Relaxed crystal structures

TiVN (I-4m2), relaxed in r2SCAN:
{"group": "I-4m2", "cell": {"a": 4.076, "c": 8.453}, "sites": [["Ti", "4f", 0, 0.5, 0.0134], ["V", "4e", 0, 0, 0.2323], ["N", "2a", 0, 0, 0], ["N", "2c", 0, 0.5, 0.25]]}

V5N6 (P63/mcm), relaxed in r2SCAN:
{"group": "P6_3/mcm", "cell": {"a": 4.839, "c": 9.633}, "sites": [["V", "4d", "1/3", "2/3", 0], ["V", "6g", 0.6767, 0, 0.25], ["N", "12k", 0.3403, 0, 0.1235]]}

ScVN (P4/nmm), relaxed in r2SCAN:
{"group": "P4/nmm", "origin": 2, "cell": {"a": 3.187, "c": 7.378}, "sites": [["Sc", "2c", 0.25, 0.25, 0.1479], ["V", "2c", 0.25, 0.25, 0.5805], ["N", "2c", 0.25, 0.25, 0.8466]]}

ScZr2V3N3 (P4/mmm), relaxed in r2SCAN:
{"group": "P4/mmm", "cell": {"a": 3.187, "c": 11.307}, "sites": [["Sc", "1a", 0, 0, 0], ["Zr", "2h", 0.5, 0.5, 0.2034], ["V", "2g", 0, 0, 0.3808], ["V", "1d", 0.5, 0.5, 0.5], ["N", "1c", 0.5, 0.5, 0], ["N", "2g", 0, 0, 0.196]]}

ScZr2V3N3 (Pmm2), relaxed in r2SCAN:
{"group": "Pmm2", "cell": {"a": 11.238, "b": 6.364, "c": 6.45}, "sites": [["Sc", "2g", 0, 0.2567, 0.256], ["Sc", "2g", 0, 0.2562, 0.7406], ["Zr", "2e", 0.2148, 0, -0.0005], ["Zr", "2e", 0.204, 0, 0.4967], ["Zr", "2f", 0.2022, 0.5, -0.002], ["Zr", "2f", 0.2076, 0.5, 0.4975], ["V", "4i", 0.3816, 0.2629, 0.2485], ["V", "4i", 0.3789, 0.2416, 0.7467], ["V", "1c", 0.5, 0, 0.0038], ["V", "1c", 0.5, 0, 0.4914], ["V", "1d", 0.5, 0.5, 0.9561], ["V", "1d", 0.5, 0.5, 0.5393], ["N", "1a", 0, 0, 0.4966], ["N", "1b", 0, 0.5, -0.0021], ["N", "1b", 0, 0.5, 0.498], ["N", "4i", 0.1972, 0.2482, 0.2471], ["N", "4i", 0.1957, 0.2495, 0.7488], ["N", "1d", 0.5, 0.5, 0.2477]]}

YZr2V3N3 (Pmm2), relaxed in r2SCAN:
{"group": "Pmm2", "cell": {"a": 11.484, "b": 6.466, "c": 6.544}, "sites": [["Y", "2g", 0, 0.2503, 0.256], ["Y", "2g", 0, 0.2495, 0.7547], ["Zr", "2e", 0.228, 0, 0.007], ["Zr", "2e", 0.2139, 0, 0.5038], ["Zr", "2f", 0.2117, 0.5, 0.0049], ["Zr", "2f", 0.2129, 0.5, 0.5045], ["V", "4i", 0.3851, 0.2649, 0.2574], ["V", "4i", 0.3834, 0.2442, 0.7518], ["V", "1c", 0.5, 0, 0.011], ["V", "1c", 0.5, 0, 0.4982], ["V", "1d", 0.5, 0.5, 0.9651], ["V", "1d", 0.5, 0.5, 0.5453], ["N", "1a", 0, 0, 0.5042], ["N", "1b", 0, 0.5, 0.0045], ["N", "1b", 0, 0.5, 0.5051], ["N", "4i", 0.2078, 0.2483, 0.2545], ["N", "4i", 0.2066, 0.2501, 0.7554], ["N", "1d", 0.5, 0.5, 0.2554]]}

YScZr4V6N6 (Pmm2), relaxed in r2SCAN:
{"group": "Pmm2", "cell": {"a": 11.393, "b": 12.839, "c": 6.453}, "sites": [["Y", "2g", 0, 0.1278, 0.2487], ["Y", "2g", 0, 0.1281, 0.7508], ["Sc", "2g", 0, 0.3774, 0.2493], ["Sc", "2g", 0, 0.3775, 0.7503], ["Zr", "2e", 0.2274, 0, -0.0002], ["Zr", "2e", 0.2112, 0, 0.5002], ["Zr", "4i", 0.2089, 0.2523, 0.0006], ["Zr", "4i", 0.2083, 0.2528, 0.4991], ["Zr", "2f", 0.2043, 0.5, 0.0007], ["Zr", "2f", 0.2039, 0.5, 0.499], ["V", "4i", 0.3852, 0.1288, 0.254], ["V", "4i", 0.385, 0.1293, 0.7457], ["V", "4i", 0.3812, 0.3833, 0.2499], ["V", "4i", 0.3789, 0.3718, 0.7497], ["V", "1c", 0.5, 0, 0], ["V", "1c", 0.5, 0, 0.4999], ["V", "2h", 0.5, 0.2534, 0.0035], ["V", "2h", 0.5, 0.254, 0.4965], ["V", "1d", 0.5, 0.5, 0.9583], ["V", "1d", 0.5, 0.5, 0.5417], ["N", "1a", 0, 0, 0.5], ["N", "2g", 0, 0.2592, 0.0004], ["N", "2g", 0, 0.2557, 0.4993], ["N", "1b", 0, 0.5, -0.0006], ["N", "1b", 0, 0.5, 0.5005], ["N", "4i", 0.2066, 0.1257, 0.2498], ["N", "4i", 0.2064, 0.1252, 0.7501], ["N", "4i", 0.1977, 0.3751, 0.2496], ["N", "4i", 0.1965, 0.3758, 0.7501], ["N", "1d", 0.5, 0.5, 0.25]]}

ScZr2V3N3 (Pmmn), relaxed in r2SCAN:
{"group": "Pmmn", "origin": 2, "cell": {"a": 3.22, "b": 9.655, "c": 7.313}, "sites": [["Sc", "2a", 0.25, 0.25, 0.1531], ["Zr", "4e", 0.25, 0.5834, 0.1581], ["V", "2a", 0.25, 0.25, 0.5729], ["V", "4e", 0.25, 0.5838, 0.5739], ["N", "2a", 0.25, 0.25, 0.8512], ["N", "4e", 0.25, 0.5837, 0.848]]}

ScZr2V3N3 (P4/nmm), relaxed in r2SCAN:
{"group": "P4/nmm", "origin": 2, "cell": {"a": 3.198, "c": 22.275}, "sites": [["Sc", "2c", 0.25, 0.25, 0.2161], ["Zr", "2c", 0.25, 0.25, 0.8876], ["Zr", "2c", 0.25, 0.25, 0.6806], ["V", "2c", 0.25, 0.25, 0.0235], ["V", "2c", 0.25, 0.25, 0.4087], ["V", "2c", 0.25, 0.25, 0.532], ["N", "2c", 0.25, 0.25, 0.1163], ["N", "2c", 0.25, 0.25, 0.7838], ["N", "2c", 0.25, 0.25, 0.3153]]}
